Relaxed point defects in Mg3Si2Al6C8 (P21/c)

Each is one defect in a periodic cell, named by the atoms that it adds and removes. Nearby atoms may have rearranged, and its site needn't be the most stable one. Unless it was free, the lattice is the bulk crystal's, which may come from another functional.

C in place of one Mg atom (Al48C65Mg23Si16, charge -5, atomic moments summing to 0.4 μB), loosely relaxed in r2SCAN:
152
Lattice="0.0022 6.6266 -5.7066 0.0022 -6.6266 -5.7066 -22.3022 0 -0.0303" pbc="T T T"
Al -14.629 0.833 -10.621
Mg -0.001 0.797 -10.005
Mg -8.202 0.816 -9.929
C -12.272 -0.918 -9.267
C -1.591 -0.892 -9.091
Al -20.156 -0.83 -9.128
C -18.245 -0.843 -9.112
Al -10.289 -0.773 -9.14
C -13.753 -0.309 -9.058
Si -20.168 2.435 -9.117
Al -10.347 2.444 -9.055
C -6.674 2.411 -9.113
C -18.301 2.467 -9.12
C -12.425 2.571 -9.087
Si -15.627 -0.825 -9.009
Al -4.3 -0.803 -9.016
C -6.545 -0.739 -8.961
Al -3.916 2.504 -9.018
Al -16.26 2.58 -9.002
C -1.67 2.578 -8.964
Al -12.405 0.809 -8.267
C -20.872 -2.576 -8.166
Al -12.018 -2.511 -8.158
Al -17.934 -2.429 -8.159
Al -17.947 0.767 -8.18
C -9.611 0.834 -8.156
C -9.78 -2.486 -8.142
Al -6.094 -2.525 -8.091
C -4.066 -2.46 -8.068
Si -2.167 -2.413 -8.081
C -15.901 0.844 -8.106
Al -2.119 0.789 -8.075
C -20.874 0.919 -8.077
Si -6.071 0.887 -8.067
C -4.176 0.862 -8.06
C -15.74 -2.493 -8.027
Mg -14.399 -4.229 -7.231
Mg -8.266 -4.136 -7.178
Mg -0.016 -4.106 -7.167
Mg -22.232 -0.873 -7.174
Mg -8.283 -0.806 -7.217
Mg -14.145 2.537 -7.174
Mg -8.287 2.463 -7.171
Mg -22.249 2.572 -7.224
Mg -14.1 -0.822 -6.93
C -6.662 -5.702 -6.256
Al -20.128 -2.602 -6.267
C -12.473 0.819 -6.269
Al -10.327 0.817 -6.347
Si -20.192 0.856 -6.281
C -1.574 4.223 -6.252
Al -10.069 -5.931 -6.207
Si -20.227 -5.797 -6.191
C -18.426 -5.819 -6.227
Al -3.934 -5.801 -6.171
C -13.077 -5.715 -6.233
C -18.121 -2.509 -6.207
Si -16.229 -2.458 -6.157
C -12.486 -2.455 -6.246
Al -10.322 -2.507 -6.237
Al -4.235 -2.491 -6.162
C -1.592 -2.393 -6.241
C -18.317 0.847 -6.238
Al -3.942 0.824 -6.155
Al -16.292 0.858 -6.171
C -6.678 0.91 -6.237
Si -16.267 4.144 -6.242
C -12.468 4.147 -6.223
Al -4.311 4.135 -6.174
C -18.153 4.167 -6.223
Al -10.257 4.217 -6.196
Al -20.162 4.271 -6.187
C -1.707 -5.872 -6.128
C -6.631 -2.568 -6.125
C -1.654 0.751 -6.098
C -6.567 4.051 -6.146
Al -12.157 5.947 -5.491
C -15.579 2.596 -5.393
Al -17.824 -4.273 -5.334
Al -12.126 -4.207 -5.322
C -9.867 -4.191 -5.297
C -15.614 -0.894 -5.257
C -20.7 -0.759 -5.338
Al -18.43 -0.83 -5.289
Al -11.99 -0.814 -5.263
C -9.803 -0.829 -5.287
Al -6.117 -0.789 -5.258
Al -18.435 2.51 -5.262
Al -11.983 2.475 -5.305
C -9.816 2.471 -5.304
Al -2.133 2.546 -5.254
C -20.97 5.889 -5.325
Al -17.787 5.916 -5.252
C -20.9 -4.206 -5.208
Si -6.078 -4.181 -5.237
C -4.182 -4.15 -5.215
Al -2.123 -4.089 -5.238
C -15.673 -4.006 -5.206
Si -2.155 -0.87 -5.212
C -4.067 -0.839 -5.212
C -20.709 2.449 -5.212
Si -6.078 2.438 -5.233
C -4.184 2.477 -5.218
C -15.716 5.66 -5.224
C -9.428 5.751 -5.241
Al -6.117 5.85 -5.247
C -4.07 5.784 -5.219
Si -2.173 5.753 -5.223
Mg -14.013 4.116 -4.487
Mg -8.296 0.852 -4.357
Mg -22.219 -2.465 -4.307
Mg -14.076 -2.503 -4.283
Mg -8.307 -2.529 -4.323
Mg -22.268 0.831 -4.331
Mg -14.07 0.846 -4.309
Mg -8.243 4.103 -4.306
Mg -22.273 4.19 -4.292
Si -16.253 -0.836 -3.46
Al -16.247 2.506 -3.53
C -1.553 -0.904 -3.39
C -18.141 -0.806 -3.375
C -12.469 -0.788 -3.364
C -6.696 2.425 -3.405
C -12.478 2.453 -3.385
Al -10.298 2.462 -3.376
Al -10.29 -0.799 -3.345
Al -4.328 -0.804 -3.314
Al -20.154 -0.71 -3.321
C -6.592 -0.741 -3.274
Si -20.172 2.472 -3.269
C -18.28 2.468 -3.333
Al -3.917 2.51 -3.319
C -1.689 2.585 -3.275
C -15.694 0.784 -2.704
C -20.701 -2.527 -2.477
Al -18.39 -2.488 -2.442
C -9.75 -2.473 -2.424
Al -6.095 -2.549 -2.417
C -4.063 -2.453 -2.372
C -15.655 -2.36 -2.371
Al -12.036 -2.432 -2.401
Si -2.164 -2.424 -2.374
C -9.724 0.845 -2.425
Al -2.142 0.789 -2.404
C -20.914 0.919 -2.361
Si -6.09 0.901 -2.38
C -4.193 0.86 -2.375
Al -17.76 0.834 -2.29
Al -12.11 0.826 -2.283
Mg -8.167 -0.884 -1.49
Mg -14.427 -0.663 -1.516
Mg -0.022 -0.781 -1.399

C in place of one Al atom (Al47C65Mg24Si16, charge +1), loosely relaxed in r2SCAN:
152
Lattice="0.0022 6.6266 -5.7066 0.0022 -6.6266 -5.7066 -22.3022 0 -0.0303" pbc="T T T"
Mg -14.139 0.668 -10.07
Mg -0.02 0.812 -10.03
Mg -8.241 0.873 -9.953
Si -16.236 -0.878 -9.072
C -1.512 -0.907 -9.083
Al -20.185 -0.781 -9.066
C -18.122 -0.847 -9.095
C -12.505 -0.806 -9.115
Al -10.304 -0.817 -9.084
Si -20.156 2.433 -9.092
C -6.641 2.391 -9.096
C -18.252 2.467 -9.099
Al -16.218 2.52 -9.073
Al -4.26 -0.818 -9.004
C -6.616 -0.745 -8.959
Al -3.96 2.498 -9.007
C -1.611 2.57 -8.965
Al -10.208 2.632 -8.945
C -12.394 2.817 -8.842
C -20.661 -2.572 -8.191
C -15.667 0.749 -8.193
Al -18.394 -2.497 -8.145
Al -12.025 -2.485 -8.111
C -9.819 -2.483 -8.118
Al -6.089 -2.534 -8.1
C -4.041 -2.468 -8.057
C -15.603 -2.407 -8.062
Si -2.137 -2.43 -8.059
Al -18.069 0.819 -8.149
C -9.865 0.844 -8.109
C -4.163 0.84 -8.053
Al -2.124 0.784 -8.095
C -20.759 0.905 -8.069
Al -12.004 0.888 -8.067
Si -6.06 0.874 -8.07
Mg -8.21 -4.139 -7.152
Mg -0.02 -4.128 -7.169
Mg -8.202 -0.808 -7.182
Mg -14.143 2.499 -7.167
Mg -0.017 2.505 -7.177
Mg -14.051 -4.128 -7.094
Mg -14.045 -0.827 -7.127
Mg -0.001 -0.805 -7.093
Mg -8.161 2.497 -7.109
C -12.403 4.145 -6.572
Al -10.209 4.151 -6.366
C -18.249 -5.78 -6.241
Al -16.223 -5.842 -6.224
Al -10.258 -5.766 -6.18
Al -3.904 -5.819 -6.154
Si -20.158 -5.742 -6.234
C -6.701 -5.73 -6.239
Al -20.183 -2.536 -6.21
C -18.12 -2.464 -6.243
C -12.513 -2.484 -6.202
Al -10.254 -2.48 -6.201
Al -4.287 -2.502 -6.155
Si -16.224 -2.432 -6.235
C -1.509 -2.411 -6.23
C -18.25 0.847 -6.242
Al -16.228 0.774 -6.224
Al -10.259 0.802 -6.177
Al -3.907 0.81 -6.15
Si -20.159 0.883 -6.236
C -6.699 0.905 -6.236
Al -20.181 4.091 -6.213
C -18.123 4.16 -6.239
Si -16.233 4.186 -6.236
C -1.503 4.216 -6.231
C -1.615 -5.888 -6.111
C -12.538 -5.739 -6.146
C -6.608 -2.572 -6.114
C -1.615 0.743 -6.112
C -12.536 0.776 -6.148
C -6.565 4.059 -6.093
Al -4.318 4.124 -6.146
Al -12 5.787 -5.35
Al -18.037 -4.126 -5.295
C -15.683 -4.061 -5.334
Al -18.397 -0.818 -5.293
C -20.664 -0.743 -5.34
Al -18.051 2.498 -5.29
Al -11.996 2.501 -5.349
C -9.854 2.513 -5.287
C -15.676 2.569 -5.329
Al -18.396 5.81 -5.292
C -9.837 5.783 -5.287
C -20.662 5.884 -5.339
C -20.768 -4.221 -5.216
Si -6.063 -4.211 -5.22
C -4.166 -4.166 -5.214
Al -11.99 -4.072 -5.172
C -9.834 -4.123 -5.196
Al -2.128 -4.092 -5.232
C -15.596 -0.898 -5.21
Al -12.001 -0.892 -5.174
C -4.036 -0.855 -5.205
Si -2.139 -0.889 -5.208
C -9.82 -0.839 -5.2
Al -6.081 -0.773 -5.247
C -20.763 2.405 -5.214
Si -6.069 2.428 -5.198
C -4.168 2.457 -5.199
Al -2.125 2.537 -5.241
C -15.601 5.708 -5.219
Si -2.139 5.735 -5.211
C -4.037 5.776 -5.2
Al -6.087 5.85 -5.218
Mg -14.159 0.961 -4.375
Mg -14.116 -2.48 -4.332
Mg -8.152 -2.511 -4.289
Mg -0.02 0.808 -4.324
Mg -8.253 4.118 -4.33
Mg -0.003 -2.513 -4.237
Mg -8.235 0.792 -4.244
Mg -14.158 4.142 -4.206
Mg 0 4.116 -4.243
Si -16.23 -0.872 -3.386
C -1.507 -0.909 -3.379
Al -20.184 -0.787 -3.36
C -18.125 -0.85 -3.391
Si -20.161 2.429 -3.383
C -6.71 2.405 -3.376
C -18.254 2.465 -3.386
C -12.53 2.468 -3.41
Al -10.302 2.476 -3.375
Al -4.308 -0.815 -3.3
C -6.561 -0.732 -3.27
Al -16.234 2.527 -3.333
Al -3.901 2.497 -3.298
C -1.617 2.569 -3.257
Al -10.212 -0.974 -3.246
C -12.384 -1.159 -3.137
C -20.667 -2.573 -2.484
C -15.668 0.739 -2.486
Al -18.379 -2.499 -2.44
C -12.392 -2.481 -2.378
C -9.362 -2.48 -2.385
Al -6.094 -2.532 -2.383
C -15.614 -2.416 -2.368
Si -2.147 -2.433 -2.355
Al -18.076 0.808 -2.441
Al -12.01 0.777 -2.362
C -9.872 0.812 -2.406
Al -2.124 0.77 -2.387
C -20.76 0.904 -2.362
Si -6.061 0.886 -2.364
C -4.04 -2.463 -2.344
C -4.164 0.85 -2.349
Mg -14.13 -0.831 -1.484
Mg -8.147 -0.817 -1.442
Mg 0 -0.812 -1.39

Mg in place of one C atom (Al48C63Mg25Si16, charge +2), loosely relaxed in r2SCAN:
152
Lattice="0.0022 6.6266 -5.7066 0.0022 -6.6266 -5.7066 -22.3022 0 -0.0303" pbc="T T T"
Al -18.991 0.716 -10.123
Mg -0.097 0.772 -10.07
Mg -13.942 0.759 -9.995
Mg -8.22 0.807 -9.98
C -18.133 -0.777 -9.168
Si -16.154 -0.886 -9.128
C -12.46 -0.857 -9.057
Al -10.229 -0.861 -9.059
C -1.541 -0.931 -9.1
C -18.277 2.351 -9.147
C -6.698 2.386 -9.098
Si -20.337 2.47 -9.084
Al -16.096 2.526 -9.059
C -12.489 2.451 -9.052
Al -10.228 2.461 -9.053
Al -20.329 -0.948 -9.043
C -6.615 -0.769 -8.979
Al -4.34 -0.841 -9.022
Al -3.976 2.477 -9.024
C -1.656 2.54 -8.984
C -20.712 -2.652 -8.194
Al -18.264 -2.461 -8.2
C -15.675 0.728 -8.158
Al -6.118 -2.551 -8.098
Al -11.963 -2.508 -8.095
C -9.758 -2.508 -8.099
C -4.07 -2.481 -8.063
C -15.62 -2.408 -8.104
Si -2.187 -2.448 -8.075
Al -2.182 0.747 -8.107
Al -11.943 0.797 -8.11
C -9.773 0.8 -8.108
C -4.199 0.822 -8.08
C -20.784 0.87 -8.115
Si -6.095 0.859 -8.085
Al -17.759 0.78 -8.007
Mg -13.998 -4.126 -7.153
Mg -0.076 -4.111 -7.22
Mg -13.97 -0.834 -7.191
Mg -8.214 -0.829 -7.164
Mg -0.138 2.443 -7.157
Mg -8.225 -4.171 -7.127
Mg -0.067 -0.814 -7.063
Mg -13.913 2.442 -7.129
Mg -8.227 2.455 -7.129
Si -20.242 -5.757 -6.403
C -18.086 -2.369 -6.285
Si -16.161 -2.365 -6.267
Si -20.139 0.884 -6.262
Al -20.353 4.113 -6.256
Al -16.117 -5.858 -6.222
C -12.501 -5.823 -6.192
Al -10.227 -5.824 -6.193
Al -3.984 -5.838 -6.168
C -18.269 -5.72 -6.227
C -6.699 -5.747 -6.243
Al -20.137 -2.539 -6.236
C -12.485 -2.507 -6.199
Al -10.232 -2.505 -6.196
Al -4.343 -2.519 -6.163
C -1.534 -2.428 -6.241
C -12.441 0.796 -6.211
Al -10.236 0.799 -6.196
Al -4.035 0.788 -6.173
C -18.208 0.931 -6.181
C -6.683 0.878 -6.244
Si -15.988 3.991 -6.151
C -12.432 4.114 -6.204
Al -10.247 4.113 -6.205
Al -4.337 4.107 -6.168
C -1.543 4.188 -6.244
C -1.654 -5.907 -6.137
C -6.616 -2.592 -6.121
C -1.628 0.722 -6.13
Al -16.097 0.814 -6.08
C -6.617 4.035 -6.126
Mg -17.994 5.406 -5.639
Al -18.12 2.73 -5.464
Al -17.79 -3.992 -5.379
C -15.695 -4.04 -5.355
C -20.634 -0.743 -5.372
Al -11.98 -4.166 -5.251
C -9.791 -4.164 -5.251
Al -2.177 -4.119 -5.257
Al -11.978 -0.851 -5.255
C -15.309 2.46 -5.273
Al -2.197 2.494 -5.252
Al -11.967 5.772 -5.26
C -9.76 5.771 -5.253
Al -6.117 5.822 -5.251
C -20.708 5.948 -5.35
C -20.769 -4.26 -5.245
Si -6.095 -4.221 -5.224
C -4.2 -4.183 -5.222
C -15.591 -0.919 -5.173
C -9.757 -0.856 -5.247
C -4.069 -0.872 -5.215
Si -2.188 -0.893 -5.225
Al -18.334 -0.773 -5.24
Al -6.119 -0.808 -5.241
C -20.823 2.397 -5.248
Si -6.099 2.412 -5.224
C -4.204 2.444 -5.22
Al -11.968 2.451 -5.24
C -9.775 2.458 -5.244
C -15.548 5.705 -5.227
Si -2.186 5.718 -5.226
C -4.071 5.751 -5.216
Mg -13.987 -2.472 -4.328
Mg -8.217 -2.528 -4.305
Mg -0.101 -2.508 -4.286
Mg -13.978 0.804 -4.275
Mg -8.233 0.81 -4.271
Mg -0.059 0.797 -4.332
Mg -0.136 4.024 -4.252
Mg -13.931 4.101 -4.299
Mg -8.221 4.087 -4.316
C -18.233 2.51 -3.492
C -1.551 -0.918 -3.393
Al -20.204 -0.799 -3.392
Si -20.154 2.424 -3.442
C -6.693 2.389 -3.388
Al -16.148 2.504 -3.438
C -18.132 -0.922 -3.28
Si -16.198 -0.942 -3.326
Al -10.243 -0.856 -3.347
C -12.473 -0.847 -3.347
C -6.618 -0.771 -3.269
Al -4.331 -0.839 -3.311
C -12.456 2.461 -3.328
Al -10.241 2.458 -3.335
Al -4.008 2.483 -3.311
C -1.655 2.549 -3.275
C -20.802 -2.566 -2.548
C -15.726 0.725 -2.481
Al -17.936 0.844 -2.457
C -20.812 0.893 -2.452
Al -18.512 -2.618 -2.376
Al -6.116 -2.558 -2.397
Al -11.98 -2.51 -2.407
C -9.763 -2.512 -2.402
C -4.07 -2.487 -2.362
Si -2.187 -2.459 -2.375
Al -11.976 0.804 -2.381
C -9.783 0.797 -2.391
C -4.205 0.825 -2.368
Al -2.189 0.771 -2.407
Si -6.098 0.855 -2.369
C -15.555 -2.468 -2.336
Mg -8.222 -0.834 -1.458
Mg -0.127 -0.802 -1.451
Mg -13.989 -0.881 -1.45

Mg in place of one C atom (Al48C63Mg25Si16, charge +4), loosely relaxed in r2SCAN:
152
Lattice="0.0022 6.6266 -5.7066 0.0022 -6.6266 -5.7066 -22.3022 0 -0.0303" pbc="T T T"
Al -19.003 0.714 -10.122
Mg -13.921 0.798 -9.991
Mg -8.208 0.809 -9.986
Mg -0.114 0.808 -10.037
C -18.135 -0.785 -9.162
C -18.256 2.341 -9.154
Si -16.181 -0.905 -9.117
C -12.483 -0.851 -9.069
Al -10.229 -0.857 -9.072
C -1.526 -0.93 -9.087
C -6.693 2.389 -9.092
Al -16.092 2.498 -9.091
C -12.513 2.454 -9.064
Al -10.221 2.464 -9.059
Al -20.354 -0.944 -9.031
C -6.621 -0.769 -8.978
Al -4.334 -0.842 -9.018
Si -20.291 2.459 -9.05
Al -4.003 2.478 -9.016
C -1.62 2.537 -8.975
C -20.682 -2.657 -8.18
Al -18.363 -2.46 -8.187
C -15.677 0.718 -8.186
Al -11.958 -2.508 -8.108
C -9.777 -2.504 -8.11
Al -6.115 -2.548 -8.092
C -4.066 -2.481 -8.058
Si -2.187 -2.453 -8.064
C -15.587 -2.398 -8.106
Al -2.187 0.748 -8.091
Al -11.943 0.798 -8.115
C -9.796 0.801 -8.112
C -4.196 0.82 -8.074
C -20.769 0.863 -8.104
Si -6.095 0.856 -8.083
Al -17.781 0.771 -8.018
Mg -13.975 -4.114 -7.155
Mg -0.105 -4.13 -7.202
Mg -13.955 -0.847 -7.204
Mg -8.208 -0.834 -7.166
Mg -13.893 2.406 -7.181
Mg -8.215 -4.164 -7.126
Mg -0.16 2.403 -7.139
Mg -8.211 2.464 -7.131
Mg -0.085 -0.82 -7.047
Si -20.232 -5.754 -6.4
Al -16.125 -5.839 -6.251
C -18.081 -2.379 -6.289
Si -16.161 -2.364 -6.281
Si -20.137 0.859 -6.258
Si -15.845 4.115 -6.269
C -12.529 -5.819 -6.207
Al -10.218 -5.821 -6.201
Al -4.001 -5.837 -6.162
C -18.259 -5.721 -6.221
C -6.696 -5.747 -6.238
Al -20.151 -2.56 -6.21
C -12.483 -2.503 -6.21
Al -10.237 -2.501 -6.204
Al -4.329 -2.517 -6.157
C -1.529 -2.431 -6.23
C -12.507 0.809 -6.214
Al -10.223 0.809 -6.201
Al -4.073 0.79 -6.166
C -18.214 0.871 -6.192
C -6.675 0.879 -6.239
Al -20.404 4.095 -6.206
C -12.496 4.115 -6.214
Al -10.236 4.117 -6.215
Al -4.328 4.109 -6.163
C -1.521 4.186 -6.233
C -1.629 -5.904 -6.127
C -6.622 -2.59 -6.118
C -1.598 0.722 -6.118
Al -16.117 0.757 -6.14
C -6.622 4.038 -6.123
Mg -18.029 5.434 -5.608
Al -17.79 -3.997 -5.388
C -15.689 -4.041 -5.369
Al -17.997 2.576 -5.372
C -20.624 5.925 -5.35
Al -11.971 -4.164 -5.261
C -9.801 -4.162 -5.257
C -20.628 -0.764 -5.343
Al -11.974 -0.841 -5.265
C -9.778 -0.847 -5.256
Al -11.977 2.459 -5.251
C -9.792 2.467 -5.257
C -15.667 2.555 -5.343
C -15.652 5.676 -5.272
Al -11.976 5.775 -5.272
C -9.778 5.772 -5.266
C -20.749 -4.277 -5.211
Si -6.094 -4.216 -5.221
C -4.197 -4.18 -5.216
Al -2.182 -4.121 -5.245
C -15.567 -0.912 -5.191
C -4.062 -0.87 -5.207
Si -2.183 -0.889 -5.214
Al -18.38 -0.805 -5.245
Al -6.118 -0.813 -5.238
C -20.759 2.39 -5.243
Si -6.098 2.42 -5.218
C -4.201 2.448 -5.215
Al -2.199 2.485 -5.243
Si -2.176 5.723 -5.216
Al -6.112 5.821 -5.247
C -4.06 5.752 -5.21
Mg -13.971 -2.476 -4.377
Mg -8.209 -2.525 -4.307
Mg -0.106 -2.511 -4.288
Mg -13.969 0.755 -4.261
Mg -8.216 0.806 -4.272
Mg -0.064 0.776 -4.31
Mg -13.923 4.126 -4.255
Mg -8.203 4.101 -4.317
Mg -0.172 4.016 -4.216
Si -16.197 -0.895 -3.38
Al -10.244 -0.851 -3.353
C -1.527 -0.922 -3.379
Al -20.184 -0.805 -3.361
C -12.485 -0.841 -3.353
Si -20.151 2.41 -3.425
C -6.693 2.391 -3.383
C -18.237 2.497 -3.445
Al -16.175 2.536 -3.368
C -12.516 2.469 -3.351
Al -10.22 2.468 -3.353
C -18.111 -0.911 -3.299
C -6.621 -0.771 -3.266
Al -4.333 -0.839 -3.305
Al -4.022 2.483 -3.306
C -1.64 2.545 -3.267
C -20.656 -2.574 -2.474
C -15.707 0.739 -2.505
Al -18.387 -2.619 -2.418
Al -6.112 -2.553 -2.389
Al -11.985 -2.511 -2.417
C -9.779 -2.507 -2.409
C -4.06 -2.486 -2.356
Si -2.175 -2.466 -2.368
C -15.614 -2.448 -2.383
Al -17.958 0.833 -2.446
Al -11.962 0.827 -2.399
C -9.804 0.808 -2.402
C -4.202 0.824 -2.362
Al -2.193 0.772 -2.398
C -20.801 0.889 -2.441
Si -6.097 0.856 -2.365
Mg -13.922 -0.8 -1.517
Mg -8.208 -0.838 -1.458
Mg -0.145 -0.781 -1.439

Mg in place of one C atom (Al48C63Mg25Si16, charge -2), loosely relaxed in r2SCAN:
152
Lattice="0.0022 6.6266 -5.7066 0.0022 -6.6266 -5.7066 -22.3022 0 -0.0303" pbc="T T T"
Mg -22.221 0.78 -10.414
Mg -14.019 0.828 -9.991
Mg -8.255 0.815 -9.966
Al -20.112 -1.019 -9.156
C -1.757 -0.999 -9.111
C -18.036 -0.809 -9.106
Si -16.167 -0.762 -9.088
C -12.467 -0.831 -9.062
Al -10.275 -0.832 -9.056
C -6.781 2.392 -9.086
C -18.196 2.5 -9.11
C -12.485 2.489 -9.06
Al -10.269 2.488 -9.05
C -6.812 -0.758 -8.964
Al -3.882 -0.799 -8.986
Al -3.851 2.435 -8.962
Al -16.201 2.471 -9.02
C -1.723 2.634 -8.979
C -20.785 -2.607 -8.169
C -15.475 0.76 -8.188
Al -17.93 -2.458 -8.141
Al -12.013 -2.487 -8.112
C -9.798 -2.487 -8.103
Al -6.111 -2.457 -8.107
C -15.636 -2.393 -8.069
Mg -21.229 0.849 -8.117
Al -18.589 0.825 -8.142
Al -12.003 0.832 -8.102
C -9.843 0.829 -8.096
Si -6.121 0.821 -8.087
C -4.277 0.814 -8.059
Al -1.657 0.796 -8.07
C -4.101 -2.493 -8.041
Si -2.204 -2.522 -8.043
Mg -22.257 -4.128 -7.225
Mg -14.033 -0.8 -7.183
Mg -8.257 -0.792 -7.158
Mg -14.058 2.472 -7.165
Mg -14.034 -4.116 -7.137
Mg -8.213 -4.13 -7.117
Mg -8.247 2.458 -7.135
Mg -22.25 -1.118 -6.96
Mg -22.296 2.821 -7.026
C -18.176 -5.751 -6.254
Si -20.071 -5.722 -6.29
Al -20.075 -2.509 -6.302
Al -16.215 0.785 -6.294
Al -16.14 -5.825 -6.224
C -12.498 -5.793 -6.205
Al -10.259 -5.797 -6.208
C -6.714 -5.743 -6.211
C -12.486 -2.487 -6.208
Al -10.273 -2.484 -6.204
C -18.053 -2.432 -6.23
Si -16.152 -2.404 -6.185
C -1.577 -2.431 -6.213
C -12.488 0.828 -6.192
Al -10.28 0.829 -6.186
Al -3.85 0.788 -6.207
C -18.209 0.868 -6.213
C -6.788 0.885 -6.23
Al -20.098 4.114 -6.203
C -12.479 4.14 -6.203
Al -10.271 4.141 -6.199
C -18.063 4.172 -6.238
Si -16.168 4.204 -6.24
C -1.557 4.202 -6.234
C -1.646 -5.903 -6.11
Al -4.015 -5.823 -6.139
C -6.639 -2.574 -6.108
Al -4.357 -2.52 -6.136
C -6.637 4.045 -6.105
Al -4.378 4.111 -6.15
C -1.721 0.727 -6.023
Si -20.165 0.949 -6.032
C -20.718 -4.148 -5.385
C -15.64 2.577 -5.35
C -20.613 5.884 -5.436
Al -17.93 -4.105 -5.296
C -15.638 -4.051 -5.326
Al -12 -4.141 -5.255
C -9.816 -4.14 -5.253
Al -18.378 -0.795 -5.274
Al -17.949 2.513 -5.275
Si -2.186 5.706 -5.253
Al -18.274 5.841 -5.306
Al -12.007 5.803 -5.263
C -9.802 5.801 -5.257
Si -6.112 -4.205 -5.181
C -4.218 -4.179 -5.176
Al -2.167 -4.099 -5.231
C -15.534 -0.882 -5.217
C -4.098 -0.864 -5.197
Si -2.199 -0.897 -5.172
C -20.628 -0.795 -5.236
Al -12.019 -0.835 -5.25
C -9.797 -0.835 -5.248
Al -6.125 -0.772 -5.246
Si -6.121 2.394 -5.236
C -4.226 2.435 -5.22
Al -12.018 2.487 -5.244
C -9.815 2.489 -5.242
Al -2.193 2.517 -5.185
C -15.551 5.752 -5.23
C -4.092 5.759 -5.21
C -20.739 2.504 -5.07
Al -6.103 5.833 -5.146
Mg -14.048 -2.501 -4.301
Mg -8.23 -2.517 -4.301
Mg -14.061 0.794 -4.334
Mg -8.245 0.824 -4.278
Mg -0.03 0.836 -4.287
Mg -8.223 4.148 -4.286
Mg -14.041 4.175 -4.341
Mg -22.292 -2.496 -4.24
Mg -0.036 4.086 -4.156
Si -20.138 -4.036 -3.543
Si -16.174 -0.874 -3.39
C -1.561 -0.904 -3.352
C -18.061 -0.825 -3.381
C -6.677 2.403 -3.367
C -18.191 2.507 -3.365
Al -16.122 2.507 -3.387
C -12.475 -0.83 -3.344
Al -10.27 -0.834 -3.341
C -6.644 -0.76 -3.253
Al -4.353 -0.839 -3.295
Al -20.125 -0.75 -3.311
Si -20.111 2.495 -3.302
C -12.519 2.488 -3.345
Al -10.26 2.488 -3.34
Al -4.132 2.476 -3.303
C -1.628 2.534 -3.232
C -20.662 -2.478 -2.465
C -15.627 0.751 -2.491
Al -6.124 -2.575 -2.394
Al -18.299 -2.481 -2.44
Al -12.016 -2.489 -2.398
C -9.787 -2.487 -2.393
C -15.567 -2.408 -2.366
Si -2.208 -2.418 -2.359
Al -17.951 0.841 -2.45
Al -12.019 0.834 -2.404
C -9.805 0.828 -2.403
Al -2.178 0.78 -2.377
C -20.717 0.922 -2.369
C -4.104 -2.484 -2.341
C -4.217 0.821 -2.341
Si -6.116 0.854 -2.336
Mg -22.237 -0.821 -1.498
Mg -14.035 -0.833 -1.476
Mg -8.208 -0.833 -1.423
